Relaxed crystal structures

Tl2BaO2 (R-3m), relaxed in r2SCAN:
{"group": "R-3m", "cell": {"a": 3.754, "c": 30.846}, "sites": [["Tl", "6c", 0, 0, 0.4326], ["Ba", "3a", 0, 0, 0], ["O", "6c", 0, 0, 0.2822]]}
